Relaxed surfaces of Li5Al2Ga2 (P-3m1)

Miller indices refer to the conventional cell with roughly a = 4.4 Å, c = 8.3 Å. A slab's termination, or an adsorbate's site, needn't be the most stable one. Unless it was free, the lattice is the bulk crystal's, which may come from another functional.

A (0001) slab (8 Al, 8 Ga and 20 Li atoms), relaxed in PBEsol:
36
Lattice="4.3507 0 0 0 7.5356 0 0 0 30.5417" pbc="T T F"
Li 0 7.494 7.197
Li 0 2.707 7.95
Li 2.175 6.001 8.015
Ga 2.175 1.145 8.722
Ga 0 5.067 8.989
Al 2.175 3.706 9.635
Al 0 0.005 9.84
Li 2.175 6.2 10.72
Li 0 2.555 10.758
Li 2.175 1.215 11.461
Li 0 5.048 11.643
Al 2.175 3.729 12.509
Al 0 0.025 12.574
Ga 2.175 6.259 13.421
Ga 0 2.529 13.484
Li 2.175 1.238 14.236
Li 0 5.04 14.321
Li 2.175 3.731 15.249
Li 0 0.036 15.292
Li 2.175 6.263 16.22
Li 0 2.53 16.305
Ga 2.175 1.239 17.058
Ga 0 5.044 17.12
Al 0 0.039 18.033
Al 2.175 3.743 17.968
Li 2.175 6.256 18.898
Li 0 2.553 19.081
Li 2.175 1.212 19.784
Li 0 5.103 19.821
Al 2.175 3.763 20.702
Al 0 0.062 20.906
Ga 2.175 6.237 21.553
Ga 0 2.623 21.82
Li 0 5.302 22.527
Li 2.175 1.061 22.592
Li 2.175 3.81 23.344

A (0001) slab (4 Al, 4 Ga and 10 Li atoms), relaxed in PBEsol with the first 8 atoms held:
18
Lattice="4.3507 0 0 -2.1753 3.7678 0 0 0 29.5542" pbc="T T F"
Li 2.175 1.256 11.543
Al 0 0 12.547
Ga 0 2.512 13.45
Li 2.175 1.256 14.283
Li 0 0 15.271
Li 0 2.512 16.258
Ga 2.175 1.256 17.092
Al 0 0 17.995
Li 0 0 7.061
Li 0 2.512 8.262
Ga 2.175 1.256 8.751
Al 0 0 9.77
Li 0 2.512 10.847
Li 0 2.512 18.923
Li 2.175 1.256 19.842
Al 0 0 20.94
Ga 0 2.512 21.578
Li 2.175 1.256 22.627

A (01-11) slab (12 Al, 12 Ga and 30 Li atoms), relaxed in PBEsol:
54
Lattice="8.7014 0 0 -2.1753 9.0613 0 0 0 24.3399" pbc="T T F"
Li 6.532 8.959 7.234
Li 0.018 4.943 7.261
Li 4.345 4.979 7.29
Li 2.385 1.479 7.588
Li 6.341 1.458 7.636
Al 6.547 6.455 8.242
Al 2.168 6.563 8.225
Ga 0.017 2.5 8.52
Ga 4.352 2.695 8.743
Ga -0.032 7.838 8.798
Ga 4.394 7.794 8.774
Al 6.571 3.924 9.127
Al 2.149 3.969 9.091
Li 4.373 0.066 9.447
Li 8.684 0.032 9.767
Li 4.357 5.346 9.996
Li 0.007 5.407 9.994
Li 2.207 1.531 10.303
Li 6.495 1.554 10.408
Li 2.18 6.741 10.901
Li 6.526 6.679 10.898
Li 0.022 2.954 11.184
Li 4.333 2.971 11.337
Al 4.364 8.142 11.582
Al -0.012 8.156 11.587
Ga 2.165 4.303 12.013
Ga 6.54 4.26 11.952
Ga 4.361 0.397 12.327
Ga -0.014 0.44 12.388
Al -0.014 5.62 12.758
Al 4.363 5.605 12.753
Li 2.193 1.729 13.003
Li 6.504 1.746 13.156
Li 2.171 7.021 13.439
Li 6.526 7.082 13.442
Li 0.031 3.146 13.932
Li 4.319 3.169 14.036
Li -0.006 8.416 14.344
Li 4.344 8.355 14.346
Li 6.543 4.668 14.573
Li 2.153 4.634 14.893
Al 4.377 0.731 15.249
Al -0.045 0.776 15.213
Ga 4.382 5.923 15.542
Ga 2.174 2.005 15.597
Ga -0.043 5.967 15.566
Ga 6.509 2.201 15.82
Al 2.182 7.198 16.115
Al 6.505 7.307 16.098
Li 0.185 3.242 16.704
Li 4.141 3.221 16.752
Li 0.006 8.783 17.05
Li 6.52 4.803 17.106
Li 4.332 8.818 17.079

A (01-12) slab (8 Al, 8 Ga and 20 Li atoms), relaxed in PBEsol:
36
Lattice="4.3507 0 0 0 11.1668 0 0 0 24.7853" pbc="T T F"
Li 0 4.855 7.012
Al 2.175 6.636 7.477
Ga 0 7.966 7.635
Li 2.175 9.405 7.77
Li 2.175 1.842 8.076
Li 0 0.082 8.334
Ga 0 2.953 8.952
Al 2.175 4.436 9.052
Li 0 6.02 9.509
Li 2.175 7.592 9.921
Al 0 9.127 10.05
Ga 2.175 10.682 10.197
Li 0 0.913 10.822
Li 2.175 2.457 10.821
Li 0 4.091 11.374
Ga 2.175 5.583 11.584
Al 0 7.107 12.014
Li 2.175 8.74 12.159
Li 0 10.055 12.626
Al 2.175 0.521 12.772
Ga 0 2.045 13.201
Li 2.175 3.537 13.412
Li 0 5.171 13.964
Li 2.175 6.715 13.964
Ga 0 8.113 14.588
Al 2.175 9.668 14.736
Li 0 0.036 14.864
Li 2.175 1.607 15.277
Al 0 3.192 15.734
Ga 2.175 4.675 15.833
Li 2.175 7.546 16.451
Li 0 5.786 16.71
Li 0 9.389 17.015
Ga 2.175 10.828 17.15
Al 0 0.992 17.308
Li 2.175 2.773 17.774

A (01-13) slab (10 Al, 10 Ga and 25 Li atoms), relaxed in PBEsol:
45
Lattice="4.3507 0 0 -2.1753 13.9885 0 0 0 23.0548" pbc="T T F"
Li 2.173 1.79 6.828
Li -0.002 6.122 6.873
Li 2.173 7.815 7.03
Li -0.002 12.171 7.027
Al -0.002 9.375 7.101
Li -0.002 0.078 7.155
Ga -0.002 3.142 7.165
Al 2.174 4.517 7.229
Ga 2.173 10.737 7.16
Ga -0.002 13.911 9.137
Li -0.002 4.673 9.314
Ga 2.174 6.187 9.262
Al -0.002 7.69 9.271
Al 2.173 12.362 9.277
Li -0.001 1.414 9.401
Li 2.174 2.978 9.356
Li 2.173 9.265 9.351
Li -0.002 10.774 9.406
Li 0 12.385 11.423
Al 2.175 1.398 11.479
Ga -0.001 2.985 11.515
Li 0 6.089 11.527
Li 2.175 7.687 11.492
Ga 0.001 9.194 11.54
Li 2.175 4.492 11.563
Al 2.175 10.78 11.576
Li 2.176 13.782 11.632
Li 0.002 1.404 13.649
Li 2.178 2.913 13.703
Li 0.002 7.505 13.741
Li 2.176 9.2 13.699
Li 0.001 10.764 13.654
Al 0.002 4.489 13.783
Ga 2.177 5.991 13.792
Al 0.002 13.805 13.777
Ga 2.178 12.256 13.917
Al 2.177 7.661 15.826
Ga 2.178 1.441 15.895
Ga 0.002 9.037 15.89
Li 0.002 12.1 15.899
Li 0.002 0.007 16.028
Al 0.002 2.804 15.954
Li 2.178 4.364 16.025
Li 0.002 6.056 16.182
Li 2.178 10.389 16.227
